Relaxed point defects in Te2Sr3Br2 (R-3m)

Each is one defect in a periodic cell, named by the atoms that it adds and removes. Nearby atoms may have rearranged, and its site needn't be the most stable one. Unless it was free, the lattice is the bulk crystal's, which may come from another functional.

Rb in place of one Sr atom (Br16RbSr23Te16, charge -1), relaxed in r2SCAN+rVV10:
56
Lattice="-9.5049 0 0 -4.7525 -8.2315 0 -4.7525 -2.7438 25.6482" pbc="T T T"
Te -14.253 -8.232 0.012
Sr -4.755 -2.74 1.701
Sr -11.897 -6.862 2.014
Sr -7.126 -6.858 1.984
Sr -9.51 -2.722 2.03
Br -4.764 -5.353 3.142
Br -2.503 -1.419 3.15
Br -7.005 -1.432 3.153
Br -9.502 -5.489 3.285
Br -9.5 -2.42 5.545
Br -12.142 -7.007 5.562
Br -6.848 -7.01 5.575
Br -4.742 -2.746 5.772
Rb -9.495 -5.476 6.799
Sr -7.118 -1.369 7.145
Sr -4.741 -5.487 7.155
Sr -2.369 -1.369 7.151
Te -9.499 -8.265 9.082
Te -14.25 -8.236 9.1
Te -11.903 -4.096 9.089
Te -7.096 -4.098 9.083
Sr -11.855 -6.851 10.911
Sr -7.152 -6.851 10.906
Sr -9.503 -2.778 10.909
Sr -4.752 -2.746 10.943
Te -16.62 -9.597 12.898
Te -11.884 -9.599 12.9
Te -14.253 -5.497 12.895
Te -9.499 -5.488 12.901
Sr -14.259 -8.234 14.757
Sr -9.504 -8.241 14.759
Sr -11.888 -4.118 14.755
Sr -7.122 -4.118 14.759
Te -11.886 -6.861 16.694
Te -7.123 -6.862 16.7
Te -9.507 -2.743 16.692
Te -4.749 -2.747 16.704
Sr -16.64 -9.608 18.615
Sr -11.885 -9.609 18.594
Sr -14.263 -5.491 18.618
Sr -9.51 -5.494 18.577
Br -9.517 -8.217 19.936
Br -7.152 -4.118 19.937
Br -14.252 -8.24 19.975
Br -11.865 -4.127 19.952
Br -16.673 -9.602 22.335
Br -11.841 -9.614 22.345
Br -14.267 -5.444 22.33
Br -9.495 -5.487 22.388
Sr -14.254 -8.221 23.633
Sr -11.887 -4.1 23.721
Sr -7.118 -4.1 23.749
Sr -9.504 -8.227 23.757
Te -14.268 -10.905 25.577
Te -16.574 -6.886 25.591
Te -11.943 -6.873 25.582

Rb in place of one Sr atom (Br16RbSr23Te16, charge +1), relaxed in r2SCAN+rVV10:
56
Lattice="-9.5049 0 0 -4.7525 -8.2315 0 -4.7525 -2.7438 25.6482" pbc="T T T"
Te -6.743 -3.437 0.015
Te -5.284 -0.93 0.034
Te -9.358 -0.025 0.101
Te -11.776 -4.153 0.236
Sr -11.725 -6.981 1.986
Sr -9.356 -2.775 2.024
Sr -6.819 -6.982 2.291
Sr -4.557 -2.916 2.534
Br -9.303 -5.59 3.145
Br -2.173 -1.438 3.448
Br -4.508 -5.69 3.511
Br -7.071 -1.408 3.501
Br -11.697 -6.871 5.717
Br -7.092 -6.887 5.661
Br -9.455 -2.894 5.684
Br -4.656 -2.82 5.68
Sr -7.096 -1.414 6.994
Sr -4.661 -5.57 7.056
Sr -2.291 -1.417 7.061
Sr -9.429 -5.534 7.159
Te -14.211 -8.279 8.918
Te -9.47 -8.304 8.925
Te -7.06 -4.137 8.922
Te -11.859 -4.142 8.957
Sr -11.863 -6.891 10.839
Sr -7.117 -6.879 10.818
Sr -9.479 -2.763 10.838
Sr -4.747 -2.762 10.846
Te -9.5 -5.497 12.705
Te -4.771 -5.498 12.704
Te -7.133 -1.379 12.738
Te -2.387 -1.363 12.697
Sr -14.294 -8.219 14.591
Sr -9.519 -8.208 14.605
Sr -11.909 -4.097 14.554
Sr -7.157 -4.115 14.614
Te -7.135 -6.857 16.538
Te -11.96 -6.763 16.463
Te -9.624 -2.717 16.472
Te -4.739 -2.732 16.491
Sr -11.956 -9.55 18.156
Sr -9.527 -5.495 18.331
Sr -16.733 -9.55 18.503
Sr -14.361 -5.391 18.471
Br -9.777 -8.203 19.748
Br -7.319 -3.898 19.676
Br -14.2 -8.206 19.776
Br -11.81 -4.159 19.859
Br -17.045 -9.5 22.119
Br -14.588 -4.817 22.105
Br -9.233 -5.594 22.342
Rb -14.449 -7.858 23.029
Sr -11.888 -4.054 23
Sr -9.37 -8.154 24.061
Sr -7.158 -4.141 24.152
Br -12.807 -9.384 25.232

Rb in place of one Sr atom (Br16RbSr23Te16, atomic moments summing to 0.6 μB), relaxed in r2SCAN+rVV10:
56
Lattice="-9.5049 0 0 -4.7525 -8.2315 0 -4.7525 -2.7438 25.6482" pbc="T T T"
Sr -4.757 -2.743 1.702
Sr -7.126 -6.865 1.927
Sr -11.898 -6.866 1.957
Sr -9.51 -2.73 1.953
Br -4.767 -5.37 3.152
Br -7.027 -1.434 3.172
Br -2.487 -1.421 3.155
Br -9.499 -5.489 3.267
Br -12.122 -6.991 5.575
Br -6.863 -7.01 5.627
Br -9.503 -2.446 5.606
Br -4.745 -2.751 5.796
Rb -9.501 -5.49 6.767
Sr -4.733 -5.508 7.086
Sr -2.374 -1.375 7.105
Sr -7.132 -1.349 7.064
Te -9.498 -8.272 9.098
Te -14.244 -8.228 9.112
Te -11.903 -4.096 9.108
Te -7.08 -4.082 9.094
Sr -11.861 -6.855 10.949
Sr -7.141 -6.864 10.951
Sr -9.51 -2.747 10.962
Sr -4.724 -2.727 11.022
Te -16.619 -9.591 12.914
Te -11.886 -9.598 12.903
Te -14.26 -5.498 12.896
Te -9.498 -5.483 12.893
Sr -14.25 -8.225 14.821
Sr -9.501 -8.224 14.817
Sr -11.879 -4.114 14.81
Sr -7.124 -4.114 14.814
Te -11.887 -6.858 16.688
Te -7.129 -6.861 16.692
Te -9.511 -2.744 16.688
Te -4.754 -2.745 16.688
Sr -11.885 -9.605 18.637
Sr -14.262 -5.486 18.65
Sr -9.51 -5.487 18.624
Sr -16.639 -9.604 18.65
Br -14.258 -8.234 19.946
Br -9.517 -8.219 19.915
Br -11.877 -4.125 19.928
Br -7.148 -4.118 19.914
Br -16.662 -9.605 22.304
Br -11.853 -9.616 22.314
Br -14.264 -5.452 22.3
Br -9.498 -5.486 22.345
Sr -14.255 -8.224 23.632
Sr -9.504 -8.23 23.722
Sr -11.886 -4.105 23.702
Sr -7.123 -4.107 23.723
Te -14.27 -10.918 25.567
Te -16.586 -6.887 25.574
Te -11.929 -6.877 25.566
Te -4.752 -2.746 25.626
